Relaxed point defects in BaSr8CaSi4Se8 (P21/m)

Each is one defect in a periodic cell, named by the atoms that it adds and removes. Nearby atoms may have rearranged, and its site needn't be the most stable one. Unless it was free, the lattice is the bulk crystal's, which may come from another functional.

One Se vacancy (Ba4Ca4Se31Si16Sr32), relaxed in r2SCAN:
87
Lattice="6.2755 -6.2715 -0.0021 6.2755 6.2715 -0.0021 -0.7766 0 33.6262" pbc="T T T"
Ba 7.739 4.704 1.08
Ba 8.051 -1.568 1.217
Si 3.011 1.409 1.843
Si 9.286 1.727 1.841
Si 11.246 0.383 2.02
Si 4.97 2.753 2.023
Si 5.152 -3.49 2.108
Si 5.152 0.354 2.108
Si 10.41 1.539 3.932
Si 4.135 1.597 3.934
Sr 7.253 -4.724 4.254
Ca 4.217 -1.568 4.305
Sr 7.253 1.588 4.254
Ca 10.819 -1.568 4.394
Se 7.533 4.704 4.402
Se 4.339 -1.568 7.297
Sr 7.48 -1.568 7.303
Sr 4.255 1.568 7.344
Sr 10.53 1.568 7.342
Se 7.395 -4.698 7.38
Se 10.62 -1.568 7.352
Se 7.395 1.562 7.38
Sr 7.471 4.704 7.423
Sr 7.428 -4.699 10.503
Sr 4.317 -1.568 10.484
Se 7.45 -1.568 10.477
Sr 10.585 -1.568 10.496
Se 4.289 1.566 10.48
Sr 7.428 1.563 10.503
Se 10.565 1.57 10.478
Se 7.454 4.704 10.534
Se 7.439 -4.702 13.642
Se 4.311 -1.568 13.63
Sr 7.445 -1.568 13.635
Se 10.583 -1.568 13.634
Sr 4.301 1.567 13.635
Se 7.439 1.566 13.642
Sr 10.577 1.569 13.633
Sr 7.447 4.704 13.651
Sr 7.444 -4.703 16.784
Sr 4.311 -1.568 16.779
Se 7.447 -1.568 16.782
Sr 10.584 -1.568 16.778
Se 4.306 1.568 16.775
Sr 7.444 1.567 16.784
Se 10.581 1.568 16.773
Se 7.448 4.704 16.789
Sr 4.308 -4.703 19.917
Sr 1.176 -1.568 19.932
Se 4.314 -1.568 19.919
Sr 7.452 -1.568 19.927
Se 1.17 1.568 19.932
Sr 4.308 1.568 19.917
Se 7.445 1.568 19.93
Se 4.314 4.704 19.92
Se 4.302 -4.704 23.044
Se 4.302 1.568 23.044
Se 1.187 -1.568 23.089
Sr 4.324 -1.568 23.062
Se 7.463 -1.568 23.086
Sr 1.166 1.568 23.076
Sr 7.441 1.568 23.074
Sr 4.324 4.704 23.062
Sr 4.286 -4.703 26.186
Sr 1.219 -1.568 26.223
Se 4.356 -1.568 26.186
Sr 7.493 -1.568 26.217
Se 1.14 1.57 26.248
Sr 4.286 1.567 26.186
Se 7.415 1.566 26.246
Se 4.352 4.704 26.186
Se 4.161 -4.699 29.19
Ca 1.078 1.581 29.244
Se 4.161 1.564 29.19
Ca 7.353 1.555 29.242
Sr 4.515 -1.568 29.338
Sr 4.505 4.704 29.335
Si 1.339 -1.568 29.681
Si 7.616 -1.568 29.726
Si 6.73 3.5 31.549
Si 6.75 -2.769 31.614
Si 0.454 -0.364 31.551
Si 6.75 -0.366 31.614
Si 2.503 -1.568 31.769
Si 8.808 -1.568 31.796
Ba 3.913 -4.656 32.473
Ba 3.913 1.521 32.473
